Relaxed structures from a DFT study of AlMe2Cl adsorbed on bare W(110)

They can include metastable forms and reference structures, such as a clean host or a free molecule. Learned potentials proposed many of the starting structures, and made any amorphous part.

A slab (AlC2ClH6W64), relaxed in r2SCAN+rVV10 with the first 32 atoms held:
74
Lattice="10.9511 0 0 -3.6504 10.3248 0 0 0 28" pbc="T T F"
W 0.913 1.291 5
W 3.65 1.291 5
W 6.388 1.291 5
W 9.126 1.291 5
W 0 3.872 5
W 2.738 3.872 5
W 5.476 3.872 5
W 8.213 3.872 5
W -0.913 6.453 5
W 1.825 6.453 5
W 4.563 6.453 5
W 7.301 6.453 5
W -1.825 9.034 5
W 0.913 9.034 5
W 3.65 9.034 5
W 6.388 9.034 5
W 0 0 7.235
W 2.738 0 7.235
W 5.476 0 7.235
W 8.213 0 7.235
W -0.913 2.581 7.235
W 1.825 2.581 7.235
W 4.563 2.581 7.235
W 7.301 2.581 7.235
W -1.825 5.162 7.235
W 0.913 5.162 7.235
W 3.65 5.162 7.235
W 6.388 5.162 7.235
W -2.738 7.744 7.235
W 0 7.744 7.235
W 2.738 7.744 7.235
W 5.476 7.744 7.235
W 2.73 3.858 9.45
W 0.914 1.291 9.467
W 3.659 1.282 9.489
W 6.387 1.29 9.495
W 9.122 1.299 9.473
W -0.004 3.872 9.469
W 5.478 3.865 9.498
W 8.2 3.889 9.485
W 4.579 6.439 9.476
W -0.91 6.452 9.48
W 1.826 6.452 9.476
W 7.305 6.458 9.481
W -1.82 9.034 9.48
W 0.92 9.018 9.476
W 3.645 9.035 9.48
W 6.392 9.048 9.452
W 1.826 2.578 11.621
W 10.026 2.573 11.636
W 3.608 5.107 11.598
W -1.812 5.17 11.621
W 0.908 5.163 11.64
W -2.71 7.744 11.638
W 0.019 7.752 11.64
W 5.514 7.796 11.604
W -0.927 10.323 11.637
W 4.607 10.296 11.649
W 7.297 10.322 11.627
W 4.503 2.599 11.673
W 7.33 2.555 11.651
W 2.766 7.746 11.683
W 1.843 10.273 11.681
W 6.387 5.199 11.839
Cl 5.83 1.691 13.564
H 7.267 4.575 13.749
Al 4.713 6.307 13.753
C 6.424 5.153 14.202
H 5.907 4.417 14.825
H 6.919 5.897 14.829
C 4.058 6.809 15.525
H 3.171 7.442 15.452
H 3.791 5.921 16.105
H 4.822 7.358 16.083

A slab (AlC2ClH6W64), relaxed in r2SCAN+rVV10 with the first 32 atoms held:
74
Lattice="10.9511 0 0 -3.6504 10.3248 0 0 0 28" pbc="T T F"
W 0.913 1.291 5
W 3.65 1.291 5
W 6.388 1.291 5
W 9.126 1.291 5
W 0 3.872 5
W 2.738 3.872 5
W 5.476 3.872 5
W 8.213 3.872 5
W -0.913 6.453 5
W 1.825 6.453 5
W 4.563 6.453 5
W 7.301 6.453 5
W -1.825 9.034 5
W 0.913 9.034 5
W 3.65 9.034 5
W 6.388 9.034 5
W 0 0 7.235
W 2.738 0 7.235
W 5.476 0 7.235
W 8.213 0 7.235
W -0.913 2.581 7.235
W 1.825 2.581 7.235
W 4.563 2.581 7.235
W 7.301 2.581 7.235
W -1.825 5.162 7.235
W 0.913 5.162 7.235
W 3.65 5.162 7.235
W 6.388 5.162 7.235
W -2.738 7.744 7.235
W 0 7.744 7.235
W 2.738 7.744 7.235
W 5.476 7.744 7.235
W 2.73 3.858 9.449
W 0.914 1.291 9.467
W 3.659 1.282 9.489
W 6.387 1.29 9.495
W 9.122 1.299 9.473
W -0.004 3.872 9.469
W 5.478 3.865 9.498
W 8.2 3.889 9.485
W 4.579 6.439 9.476
W -0.91 6.452 9.479
W 1.826 6.452 9.476
W 7.305 6.458 9.481
W -1.82 9.034 9.48
W 0.92 9.018 9.476
W 3.645 9.035 9.48
W 6.392 9.048 9.452
W 1.826 2.578 11.621
W 10.026 2.573 11.636
W 3.607 5.107 11.597
W -1.812 5.17 11.621
W 0.908 5.163 11.64
W -2.71 7.744 11.638
W 0.019 7.752 11.64
W 5.514 7.796 11.604
W -0.927 10.323 11.637
W 4.607 10.296 11.649
W 7.297 10.322 11.627
W 4.503 2.599 11.673
W 7.329 2.555 11.652
W 2.766 7.746 11.684
W 1.843 10.273 11.681
W 6.387 5.2 11.839
Cl 5.829 1.69 13.564
H 7.272 4.581 13.748
Al 4.711 6.304 13.752
C 6.428 5.156 14.201
H 5.913 4.419 14.826
H 6.921 5.903 14.828
C 4.056 6.803 15.526
H 3.161 7.424 15.454
H 3.804 5.913 16.11
H 4.816 7.364 16.078

A slab (AlC2ClH6W64), relaxed in r2SCAN+rVV10 with the first 32 atoms held:
74
Lattice="10.9511 0 0 -3.6504 10.3248 0 0 0 28" pbc="T T F"
W 0.913 1.291 5
W 3.65 1.291 5
W 6.388 1.291 5
W 9.126 1.291 5
W 0 3.872 5
W 2.738 3.872 5
W 5.476 3.872 5
W 8.213 3.872 5
W -0.913 6.453 5
W 1.825 6.453 5
W 4.563 6.453 5
W 7.301 6.453 5
W -1.825 9.034 5
W 0.913 9.034 5
W 3.65 9.034 5
W 6.388 9.034 5
W 0 0 7.235
W 2.738 0 7.235
W 5.476 0 7.235
W 8.213 0 7.235
W -0.913 2.581 7.235
W 1.825 2.581 7.235
W 4.563 2.581 7.235
W 7.301 2.581 7.235
W -1.825 5.162 7.235
W 0.913 5.162 7.235
W 3.65 5.162 7.235
W 6.388 5.162 7.235
W -2.738 7.744 7.235
W 0 7.744 7.235
W 2.738 7.744 7.235
W 5.476 7.744 7.235
W 1.818 6.439 9.449
W 0.917 1.29 9.48
W 3.658 1.274 9.476
W 6.383 1.291 9.48
W 9.13 1.304 9.452
W 0.001 3.873 9.467
W 2.746 3.863 9.489
W 5.475 3.872 9.495
W 8.209 3.88 9.473
W 4.565 6.446 9.498
W -0.917 6.454 9.468
W 7.288 6.47 9.485
W -1.823 9.033 9.48
W 0.914 9.034 9.476
W 3.667 9.021 9.477
W 6.392 9.039 9.481
W 0.028 0.001 11.638
W 2.757 0.008 11.641
W 8.252 0.052 11.605
W 1.811 2.58 11.637
W 7.345 2.552 11.649
W 10.035 2.579 11.627
W 0.913 5.159 11.621
W 9.113 5.154 11.636
W -0.005 7.744 11.64
W 2.695 7.688 11.598
W -2.724 7.751 11.621
W 5.504 0.002 11.684
W 4.581 2.53 11.681
W 6.417 5.137 11.651
W 3.591 5.18 11.673
W 5.475 7.781 11.839
Cl 4.917 4.272 13.564
H 6.36 7.162 13.748
Al 3.799 8.886 13.753
C 5.516 7.738 14.202
H 5.003 7.002 14.828
H 6.01 8.486 14.826
C 3.147 9.388 15.526
H 2.245 9.998 15.455
H 2.908 8.5 16.118
H 3.903 9.961 16.071

A slab (AlC2ClH6W64), relaxed in r2SCAN+rVV10 with the first 32 atoms held:
74
Lattice="10.9511 0 0 -3.6504 10.3248 0 0 0 28" pbc="T T F"
W 0.913 1.291 5
W 3.65 1.291 5
W 6.388 1.291 5
W 9.126 1.291 5
W 0 3.872 5
W 2.738 3.872 5
W 5.476 3.872 5
W 8.213 3.872 5
W -0.913 6.453 5
W 1.825 6.453 5
W 4.563 6.453 5
W 7.301 6.453 5
W -1.825 9.034 5
W 0.913 9.034 5
W 3.65 9.034 5
W 6.388 9.034 5
W 0 0 7.235
W 2.738 0 7.235
W 5.476 0 7.235
W 8.213 0 7.235
W -0.913 2.581 7.235
W 1.825 2.581 7.235
W 4.563 2.581 7.235
W 7.301 2.581 7.235
W -1.825 5.162 7.235
W 0.913 5.162 7.235
W 3.65 5.162 7.235
W 6.388 5.162 7.235
W -2.738 7.744 7.235
W 0 7.744 7.235
W 2.738 7.744 7.235
W 5.476 7.744 7.235
W 0.909 1.29 9.477
W 3.646 1.284 9.456
W 6.388 1.292 9.481
W 9.122 1.295 9.477
W -0.012 3.867 9.463
W 2.73 3.876 9.483
W 5.473 3.877 9.481
W 8.201 3.879 9.484
W -0.903 6.448 9.479
W 1.833 6.449 9.493
W 4.569 6.449 9.493
W 7.299 6.452 9.466
W -1.825 9.029 9.477
W 0.919 9.03 9.482
W 3.65 9.045 9.464
W 6.386 9.04 9.473
W 2.744 0.016 11.637
W 10.94 0.014 11.642
W 4.537 2.537 11.637
W 1.817 2.575 11.629
W 10.027 2.588 11.635
W -1.783 5.169 11.617
W -2.732 7.759 11.612
W -0.044 7.788 11.643
W 5.49 7.765 11.62
W 1.825 10.303 11.649
W 4.553 10.321 11.634
W 7.279 2.558 11.655
W 3.707 5.111 11.698
W 0.895 5.158 11.674
W 2.741 7.764 11.673
W 6.393 5.205 11.771
Cl 2.355 6.077 13.569
Al 5.316 3.872 13.809
H 7.611 5.824 13.803
C 6.824 5.2 14.246
H 7.368 4.454 14.839
H 6.274 5.868 14.917
H 3.809 2.562 15.427
C 4.619 3.284 15.54
H 5.407 2.821 16.14
H 4.235 4.142 16.102

A slab (AlC2ClH6W64), relaxed in r2SCAN+rVV10 with the first 32 atoms held:
74
Lattice="10.9511 0 0 -3.6504 10.3248 0 0 0 28" pbc="T T F"
W 0.913 1.291 5
W 3.65 1.291 5
W 6.388 1.291 5
W 9.126 1.291 5
W 0 3.872 5
W 2.738 3.872 5
W 5.476 3.872 5
W 8.213 3.872 5
W -0.913 6.453 5
W 1.825 6.453 5
W 4.563 6.453 5
W 7.301 6.453 5
W -1.825 9.034 5
W 0.913 9.034 5
W 3.65 9.034 5
W 6.388 9.034 5
W 0 0 7.235
W 2.738 0 7.235
W 5.476 0 7.235
W 8.213 0 7.235
W -0.913 2.581 7.235
W 1.825 2.581 7.235
W 4.563 2.581 7.235
W 7.301 2.581 7.235
W -1.825 5.162 7.235
W 0.913 5.162 7.235
W 3.65 5.162 7.235
W 6.388 5.162 7.235
W -2.738 7.744 7.235
W 0 7.744 7.235
W 2.738 7.744 7.235
W 5.476 7.744 7.235
W 0.913 1.29 9.48
W 3.654 1.285 9.477
W 6.389 1.291 9.47
W 9.125 1.295 9.473
W -0.005 3.872 9.473
W 2.734 3.869 9.474
W 5.466 3.882 9.49
W 8.211 3.874 9.468
W 1.832 6.44 9.478
W -0.912 6.454 9.471
W 4.556 6.458 9.49
W 7.291 6.458 9.487
W -1.821 9.031 9.48
W 0.915 9.032 9.473
W 3.664 9.034 9.473
W 6.389 9.038 9.474
W 0.008 0.011 11.624
W 2.744 0 11.644
W 8.212 0.006 11.626
W 4.569 2.546 11.62
W 1.818 2.571 11.62
W 7.305 2.579 11.638
W 10.032 2.589 11.637
W 6.418 5.145 11.62
W -1.816 5.164 11.636
W 0.903 5.162 11.634
W -2.71 7.748 11.625
W 0.011 7.743 11.641
W 2.746 7.745 11.634
W 1.831 10.315 11.639
W 5.482 7.771 11.738
W 3.626 5.14 11.77
H 3.778 3.844 13.661
Al 3.792 6.806 13.981
C 3.84 4.786 14.243
Cl 6.046 7.36 14.173
H 4.77 4.698 14.813
H 2.98 4.706 14.916
H 3.024 8.764 15.444
H 1.837 7.458 15.503
C 2.907 7.679 15.491
H 3.337 7.33 16.435

A slab (AlC2ClH6W64), relaxed in r2SCAN+rVV10 with the first 32 atoms held:
74
Lattice="10.9511 0 0 -3.6504 10.3248 0 0 0 28" pbc="T T F"
W 0.913 1.291 5
W 3.65 1.291 5
W 6.388 1.291 5
W 9.126 1.291 5
W 0 3.872 5
W 2.738 3.872 5
W 5.476 3.872 5
W 8.213 3.872 5
W -0.913 6.453 5
W 1.825 6.453 5
W 4.563 6.453 5
W 7.301 6.453 5
W -1.825 9.034 5
W 0.913 9.034 5
W 3.65 9.034 5
W 6.388 9.034 5
W 0 0 7.235
W 2.738 0 7.235
W 5.476 0 7.235
W 8.213 0 7.235
W -0.913 2.581 7.235
W 1.825 2.581 7.235
W 4.563 2.581 7.235
W 7.301 2.581 7.235
W -1.825 5.162 7.235
W 0.913 5.162 7.235
W 3.65 5.162 7.235
W 6.388 5.162 7.235
W -2.738 7.744 7.235
W 0 7.744 7.235
W 2.738 7.744 7.235
W 5.476 7.744 7.235
W 3.64 1.279 9.449
W 0.902 1.296 9.489
W 6.387 1.292 9.476
W 9.108 1.292 9.476
W 0 3.871 9.495
W 2.73 3.872 9.498
W 5.457 3.883 9.477
W 8.216 3.867 9.48
W 1.846 6.447 9.485
W -0.904 6.452 9.473
W 4.566 6.459 9.481
W 7.312 6.461 9.452
W -1.825 9.036 9.467
W 0.915 9.031 9.469
W 3.649 9.036 9.48
W 6.386 9.039 9.48
W 2.734 -0.001 11.621
W 8.214 0.021 11.641
W 4.525 2.522 11.598
W 6.424 5.216 11.605
W 9.084 5.194 11.649
W -0.004 7.729 11.635
W 8.212 7.739 11.627
W 2.74 7.759 11.621
W 5.467 7.77 11.638
W 1.827 10.321 11.64
W 7.304 10.311 11.637
W 1.862 2.531 11.673
W 7.293 2.608 11.684
W 9.984 2.581 11.681
W 0.878 5.181 11.651
W 3.685 5.174 11.839
Cl 0.563 3.478 13.564
H 2.807 5.806 13.748
Al 5.283 3.962 13.753
C 3.628 5.198 14.201
H 3.103 4.469 14.824
H 4.17 5.91 14.829
H 6.835 2.852 15.459
C 5.969 3.513 15.527
H 5.204 3.007 16.123
H 6.273 4.415 16.066

A slab (AlC2ClH6W64), relaxed in r2SCAN+rVV10 with the first 32 atoms held:
74
Lattice="10.9511 0 0 -3.6504 10.3248 0 0 0 28" pbc="T T F"
W 0.913 1.291 5
W 3.65 1.291 5
W 6.388 1.291 5
W 9.126 1.291 5
W 0 3.872 5
W 2.738 3.872 5
W 5.476 3.872 5
W 8.213 3.872 5
W -0.913 6.453 5
W 1.825 6.453 5
W 4.563 6.453 5
W 7.301 6.453 5
W -1.825 9.034 5
W 0.913 9.034 5
W 3.65 9.034 5
W 6.388 9.034 5
W 0 0 7.235
W 2.738 0 7.235
W 5.476 0 7.235
W 8.213 0 7.235
W -0.913 2.581 7.235
W 1.825 2.581 7.235
W 4.563 2.581 7.235
W 7.301 2.581 7.235
W -1.825 5.162 7.235
W 0.913 5.162 7.235
W 3.65 5.162 7.235
W 6.388 5.162 7.235
W -2.738 7.744 7.235
W 0 7.744 7.235
W 2.738 7.744 7.235
W 5.476 7.744 7.235
W 0.909 1.276 9.459
W 3.653 1.292 9.475
W 6.387 1.294 9.475
W 9.124 1.292 9.48
W 0.002 3.867 9.479
W 2.722 3.884 9.49
W 5.463 3.879 9.484
W 8.211 3.872 9.473
W -0.898 6.444 9.481
W 1.837 6.441 9.492
W 4.564 6.454 9.471
W 7.304 6.453 9.469
W -1.824 9.031 9.473
W 0.912 9.035 9.475
W 3.648 9.038 9.475
W 6.385 9.031 9.481
W 0.012 0.01 11.635
W 5.479 0.008 11.641
W 8.216 0.011 11.647
W 1.806 2.541 11.618
W 4.564 2.559 11.629
W 7.296 2.578 11.641
W 10.025 2.578 11.639
W 6.411 5.167 11.626
W 9.103 5.157 11.616
W -2.726 7.75 11.638
W -0.001 7.77 11.618
W 2.747 7.777 11.616
W 5.491 7.763 11.612
W -0.912 10.323 11.642
W 3.678 5.199 11.738
W 0.899 5.155 11.787
H -0.012 6.012 13.602
Al 2.12 3.969 13.951
Cl 4.053 5.186 14.239
C 0.701 5.411 14.222
H 1.246 6.162 14.8
H 0.025 4.843 14.869
H 1.193 2.01 15.328
H 2.959 1.961 15.311
C 2.094 2.624 15.375
H 2.121 3.13 16.346

A slab (AlC2ClH6W64), relaxed in r2SCAN+rVV10 with the first 32 atoms held:
74
Lattice="10.9511 0 0 -3.6504 10.3248 0 0 0 28" pbc="T T F"
W 0.913 1.291 5
W 3.65 1.291 5
W 6.388 1.291 5
W 9.126 1.291 5
W 0 3.872 5
W 2.738 3.872 5
W 5.476 3.872 5
W 8.213 3.872 5
W -0.913 6.453 5
W 1.825 6.453 5
W 4.563 6.453 5
W 7.301 6.453 5
W -1.825 9.034 5
W 0.913 9.034 5
W 3.65 9.034 5
W 6.388 9.034 5
W 0 0 7.235
W 2.738 0 7.235
W 5.476 0 7.235
W 8.213 0 7.235
W -0.913 2.581 7.235
W 1.825 2.581 7.235
W 4.563 2.581 7.235
W 7.301 2.581 7.235
W -1.825 5.162 7.235
W 0.913 5.162 7.235
W 3.65 5.162 7.235
W 6.388 5.162 7.235
W -2.738 7.744 7.235
W 0 7.744 7.235
W 2.738 7.744 7.235
W 5.476 7.744 7.235
W 2.719 3.855 9.444
W 0.91 1.284 9.479
W 3.652 1.287 9.477
W 6.386 1.294 9.472
W 9.125 1.293 9.474
W -0.006 3.87 9.473
W 5.472 3.874 9.475
W 8.198 3.883 9.487
W -0.908 6.453 9.476
W 1.819 6.453 9.475
W 4.579 6.457 9.488
W 7.292 6.458 9.486
W -1.819 9.032 9.476
W 0.923 9.027 9.486
W 3.653 9.027 9.489
W 6.395 9.036 9.471
W 0.009 0.009 11.629
W 2.746 0.003 11.645
W 5.482 0.014 11.642
W 8.217 0.038 11.616
W -0.909 2.59 11.642
W 1.825 2.593 11.626
W 4.569 2.57 11.649
W 7.293 2.575 11.627
W 3.614 5.105 11.575
W -1.799 5.171 11.616
W 0.917 5.165 11.646
W -2.731 7.759 11.622
W 0.021 7.753 11.644
W 2.733 7.762 11.71
W 5.513 7.753 11.676
W 6.371 5.162 11.816
H 7.582 4.987 13.682
Cl 4.254 7.926 13.89
Al 4.654 5.47 13.973
C 6.661 5.212 14.265
H 6.918 6.112 14.831
H 6.575 4.356 14.943
H 2.702 5.37 15.627
C 3.746 5.051 15.652
H 3.76 3.969 15.818
H 4.235 5.532 16.503

A slab (AlC2ClH6W64), relaxed in r2SCAN+rVV10 with the first 32 atoms held:
74
Lattice="10.9511 0 0 -3.6504 10.3248 0 0 0 28" pbc="T T F"
W 0.913 1.291 5
W 3.65 1.291 5
W 6.388 1.291 5
W 9.126 1.291 5
W 0 3.872 5
W 2.738 3.872 5
W 5.476 3.872 5
W 8.213 3.872 5
W -0.913 6.453 5
W 1.825 6.453 5
W 4.563 6.453 5
W 7.301 6.453 5
W -1.825 9.034 5
W 0.913 9.034 5
W 3.65 9.034 5
W 6.388 9.034 5
W 0 0 7.235
W 2.738 0 7.235
W 5.476 0 7.235
W 8.213 0 7.235
W -0.913 2.581 7.235
W 1.825 2.581 7.235
W 4.563 2.581 7.235
W 7.301 2.581 7.235
W -1.825 5.162 7.235
W 0.913 5.162 7.235
W 3.65 5.162 7.235
W 6.388 5.162 7.235
W -2.738 7.744 7.235
W 0 7.744 7.235
W 2.738 7.744 7.235
W 5.476 7.744 7.235
W 0.917 1.292 9.477
W 3.658 1.283 9.479
W 6.389 1.303 9.463
W 9.125 1.294 9.477
W -0.006 3.872 9.473
W 2.738 3.874 9.466
W 5.465 3.881 9.484
W 8.208 3.874 9.477
W -0.922 6.449 9.463
W 1.831 6.449 9.493
W 4.558 6.453 9.481
W 7.3 6.453 9.48
W -1.819 9.03 9.482
W 0.919 9.028 9.494
W 3.644 9.04 9.483
W 6.393 9.041 9.456
W 2.682 0.026 11.643
W 8.217 0.011 11.629
W 4.569 2.54 11.616
W 1.813 2.571 11.612
W 7.29 2.59 11.635
W 10.022 2.587 11.642
W 0.896 5.141 11.619
W -1.826 5.173 11.634
W -2.718 7.751 11.648
W 5.508 7.784 11.636
W 7.289 10.314 11.637
W 5.474 0.018 11.674
W 6.401 5.189 11.655
W -0.018 7.733 11.673
W 2.806 7.708 11.697
W 3.612 5.143 11.773
Cl 1.446 8.658 13.569
H 3.38 3.82 13.813
Al 4.529 6.595 13.81
C 3.724 4.762 14.258
H 4.592 4.476 14.863
H 2.911 5.082 14.917
H 5.345 8.441 15.4
C 4.907 7.451 15.528
H 5.603 6.845 16.116
H 3.986 7.557 16.111

A slab (AlC2ClH6W64), relaxed in rev-vdW-DF2 with the first 32 atoms held:
74
Lattice="10.9873 0 0 -3.6624 10.3589 0 0 0 28.0924" pbc="T T F"
W 0.916 1.295 5.016
W 3.662 1.295 5.016
W 6.409 1.295 5.016
W 9.156 1.295 5.016
W 0 3.885 5.016
W 2.747 3.885 5.016
W 5.494 3.885 5.016
W 8.24 3.885 5.016
W -0.916 6.474 5.016
W 1.831 6.474 5.016
W 4.578 6.474 5.016
W 7.325 6.474 5.016
W -1.831 9.064 5.016
W 0.916 9.064 5.016
W 3.662 9.064 5.016
W 6.409 9.064 5.016
W 0 0 7.259
W 2.747 0 7.259
W 5.494 0 7.259
W 8.24 0 7.259
W -0.916 2.59 7.259
W 1.831 2.59 7.259
W 4.578 2.59 7.259
W 7.325 2.59 7.259
W -1.831 5.179 7.259
W 0.916 5.179 7.259
W 3.662 5.179 7.259
W 6.409 5.179 7.259
W -2.747 7.77 7.259
W 0 7.77 7.259
W 2.747 7.77 7.259
W 5.494 7.77 7.259
W 0.916 1.294 9.508
W 3.665 1.289 9.504
W 6.41 1.296 9.497
W 9.156 1.299 9.501
W -0.005 3.884 9.502
W 2.745 3.884 9.503
W 5.483 3.895 9.516
W 8.238 3.887 9.496
W -0.916 6.475 9.498
W 1.837 6.46 9.504
W 4.571 6.479 9.516
W 7.314 6.482 9.514
W -1.827 9.061 9.508
W 0.918 9.062 9.498
W 3.677 9.065 9.498
W 6.409 9.066 9.503
W 6.432 5.163 11.646
W 0.011 0.014 11.659
W 2.754 0 11.677
W 8.24 0.009 11.658
W 1.825 2.579 11.657
W 4.582 2.553 11.651
W 7.328 2.587 11.669
W 10.065 2.599 11.671
W -1.824 5.182 11.669
W 0.907 5.177 11.667
W -2.718 7.777 11.657
W 0.012 7.769 11.672
W 2.751 7.771 11.659
W 1.837 10.346 11.671
W 3.642 5.164 11.808
W 5.501 7.795 11.776
H 3.834 3.87 13.717
Al 3.747 6.851 14.028
Cl 5.986 7.5 14.246
C 3.845 4.823 14.297
H 4.777 4.774 14.884
H 2.972 4.716 14.963
H 1.742 7.462 15.521
C 2.814 7.708 15.534
H 2.913 8.802 15.489
H 3.24 7.36 16.489

A slab (AlC2ClH6W64), relaxed in vdW-DF2 with the first 32 atoms held:
74
Lattice="11.2424 0 0 -3.7475 10.5994 0 0 0 28.7448" pbc="T T F"
W 0.937 1.325 5.133
W 3.747 1.325 5.133
W 6.558 1.325 5.133
W 9.369 1.325 5.133
W 0 3.975 5.133
W 2.811 3.975 5.133
W 5.622 3.975 5.133
W 8.431 3.975 5.133
W -0.937 6.625 5.133
W 1.873 6.625 5.133
W 4.684 6.625 5.133
W 7.495 6.625 5.133
W -1.874 9.274 5.133
W 0.937 9.274 5.133
W 3.747 9.274 5.133
W 6.558 9.274 5.133
W 0 0 7.428
W 2.811 0 7.428
W 5.622 0 7.428
W 8.431 0 7.428
W -0.937 2.65 7.428
W 1.873 2.65 7.428
W 4.684 2.65 7.428
W 7.495 2.65 7.428
W -1.874 5.299 7.428
W 0.937 5.299 7.428
W 3.747 5.299 7.428
W 6.558 5.299 7.428
W -2.811 7.95 7.428
W 0 7.95 7.428
W 2.811 7.95 7.428
W 5.622 7.95 7.428
W 0.938 1.325 9.733
W 3.75 1.321 9.729
W 6.56 1.324 9.721
W 9.368 1.328 9.726
W -0.004 3.974 9.727
W 2.812 3.975 9.731
W 5.613 3.982 9.736
W 8.431 3.976 9.721
W -0.937 6.625 9.722
W 1.878 6.614 9.729
W 4.677 6.628 9.746
W 7.481 6.634 9.738
W -1.871 9.273 9.73
W 0.939 9.273 9.721
W 3.764 9.271 9.728
W 6.557 9.274 9.73
W 0.013 0.016 11.935
W 8.431 0.013 11.931
W 1.871 2.642 11.939
W 4.684 2.62 11.925
W 7.496 2.647 11.944
W -0.941 2.658 11.947
W -1.869 5.303 11.945
W 0.92 5.297 11.94
W 6.582 5.278 11.917
W 0.009 7.947 11.943
W 2.805 7.942 11.941
W -2.785 7.962 11.929
W 1.881 10.583 11.942
W 2.818 0 11.95
W 3.732 5.288 12.054
W 5.632 7.972 12.071
H 4.029 4.091 14.276
Al 3.748 6.955 14.422
Cl 5.946 7.791 14.667
C 3.893 4.981 14.899
H 2.98 4.8 15.476
H 4.759 4.991 15.571
H 2.725 9.054 15.587
H 1.621 7.677 15.713
C 2.673 7.975 15.746
H 3.057 7.76 16.75

A slab (AlC2ClH6W64), relaxed in rev-vdW-DF2 with the first 32 atoms held:
74
Lattice="10.9873 0 0 -3.6624 10.3589 0 0 0 28.0924" pbc="T T F"
W 0.916 1.295 5.016
W 3.662 1.295 5.016
W 6.409 1.295 5.016
W 9.156 1.295 5.016
W 0 3.885 5.016
W 2.747 3.885 5.016
W 5.494 3.885 5.016
W 8.24 3.885 5.016
W -0.916 6.474 5.016
W 1.831 6.474 5.016
W 4.578 6.474 5.016
W 7.325 6.474 5.016
W -1.831 9.064 5.016
W 0.916 9.064 5.016
W 3.662 9.064 5.016
W 6.409 9.064 5.016
W 0 0 7.259
W 2.747 0 7.259
W 5.494 0 7.259
W 8.24 0 7.259
W -0.916 2.59 7.259
W 1.831 2.59 7.259
W 4.578 2.59 7.259
W 7.325 2.59 7.259
W -1.831 5.179 7.259
W 0.916 5.179 7.259
W 3.662 5.179 7.259
W 6.409 5.179 7.259
W -2.747 7.77 7.259
W 0 7.77 7.259
W 2.747 7.77 7.259
W 5.494 7.77 7.259
W 0.912 1.296 9.505
W 3.657 1.287 9.48
W 6.408 1.294 9.507
W 9.151 1.3 9.507
W -0.012 3.881 9.491
W 2.738 3.889 9.511
W 5.492 3.89 9.508
W 8.227 3.892 9.511
W -0.905 6.47 9.504
W 1.84 6.47 9.519
W 4.583 6.47 9.52
W 7.323 6.473 9.495
W -1.833 9.059 9.505
W 0.923 9.06 9.508
W 3.662 9.075 9.492
W 6.407 9.07 9.501
W -1.79 5.191 11.647
W -2.741 7.787 11.649
W 2.752 0.015 11.669
W 8.231 0.001 11.669
W 10.976 0.014 11.676
W 4.55 2.543 11.667
W 1.818 2.582 11.661
W 7.303 2.572 11.69
W 10.059 2.596 11.67
W 3.725 5.122 11.723
W 0.899 5.18 11.704
W -0.045 7.812 11.671
W 2.747 7.786 11.703
W 5.509 7.797 11.651
W 1.832 10.337 11.68
W 6.415 5.222 11.805
Cl 2.39 6.077 13.615
Al 5.356 3.853 13.847
H 7.537 5.943 13.847
C 6.775 5.283 14.3
H 7.359 4.582 14.923
H 6.17 5.937 14.95
H 3.892 2.441 15.436
C 4.67 3.205 15.573
H 4.239 4.041 16.148
H 5.484 2.766 16.172

A slab (AlC2ClH6W64), relaxed in vdW-DF2 with the first 32 atoms held:
74
Lattice="11.2424 0 0 -3.7475 10.5994 0 0 0 28.7448" pbc="T T F"
W 0.937 1.325 5.133
W 3.747 1.325 5.133
W 6.558 1.325 5.133
W 9.369 1.325 5.133
W 0 3.975 5.133
W 2.811 3.975 5.133
W 5.622 3.975 5.133
W 8.431 3.975 5.133
W -0.937 6.625 5.133
W 1.873 6.625 5.133
W 4.684 6.625 5.133
W 7.495 6.625 5.133
W -1.874 9.274 5.133
W 0.937 9.274 5.133
W 3.747 9.274 5.133
W 6.558 9.274 5.133
W 0 0 7.428
W 2.811 0 7.428
W 5.622 0 7.428
W 8.431 0 7.428
W -0.937 2.65 7.428
W 1.873 2.65 7.428
W 4.684 2.65 7.428
W 7.495 2.65 7.428
W -1.874 5.299 7.428
W 0.937 5.299 7.428
W 3.747 5.299 7.428
W 6.558 5.299 7.428
W -2.811 7.95 7.428
W 0 7.95 7.428
W 2.811 7.95 7.428
W 5.622 7.95 7.428
W 0.933 1.326 9.729
W 3.744 1.319 9.706
W 6.556 1.323 9.728
W 9.364 1.331 9.732
W -0.01 3.973 9.719
W 2.807 3.98 9.74
W 5.622 3.98 9.737
W 8.421 3.982 9.734
W -0.928 6.621 9.727
W 1.882 6.62 9.749
W 4.687 6.619 9.745
W 7.493 6.621 9.721
W -1.876 9.27 9.729
W 0.942 9.27 9.729
W 3.745 9.283 9.718
W 6.556 9.28 9.726
W 2.818 0.016 11.944
W 8.425 0.011 11.945
W 1.855 2.634 11.932
W 10.289 2.654 11.947
W -1.839 5.31 11.925
W -2.805 7.965 11.927
W -0.047 7.992 11.941
W 5.634 7.988 11.916
W 1.879 10.58 11.944
W 11.235 0.013 11.953
W 4.65 2.616 11.955
W 7.478 2.638 11.968
W 3.807 5.231 11.993
W 0.907 5.296 11.979
W 2.809 7.978 11.976
W 6.57 5.337 12.058
Cl 2.486 6.194 14.01
Al 5.643 3.87 14.181
H 7.246 6.321 14.353
C 6.687 5.519 14.834
H 5.914 6.002 15.441
H 7.402 5.008 15.489
H 4.385 2.049 15.569
C 4.979 2.933 15.802
H 5.829 2.62 16.419
H 4.364 3.615 16.398
